Relaxed structures: CsTiF3

In CsTiF3, every Ti atom was replaced by Mn, Mo or Hf. Each began in the structure of CsTiF3, and the atoms and the lattice relaxed within its symmetry.

CsMnF3 (Pm-3m), spin-polarized, not the ground state, relaxed in PBEsol (Quantum ESPRESSO):
{"group": "Pm-3m", "cell": {"a": 4.297}, "sites": [["Cs", "1a", 0, 0, 0], ["F", "3c", 0, 0.5, 0.5], ["Mn", "1b", 0.5, 0.5, 0.5]]}

CsMoF3 (Pm-3m), spin-polarized, unstable to distortion according to a learned potential, relaxed in PBEsol (Quantum ESPRESSO):
{"group": "Pm-3m", "cell": {"a": 4.443}, "sites": [["Cs", "1a", 0, 0, 0], ["F", "3c", 0, 0.5, 0.5], ["Mo", "1b", 0.5, 0.5, 0.5]]}

CsMnF3 (Pm-3m), held on the lattice of CsTiF3, spin-polarized, relaxed in PBEsol (Quantum ESPRESSO):
{"group": "Pm-3m", "cell": {"a": 4.265}, "sites": [["Cs", "1a", 0, 0, 0], ["F", "3c", 0, 0.5, 0.5], ["Mn", "1b", 0.5, 0.5, 0.5]]}
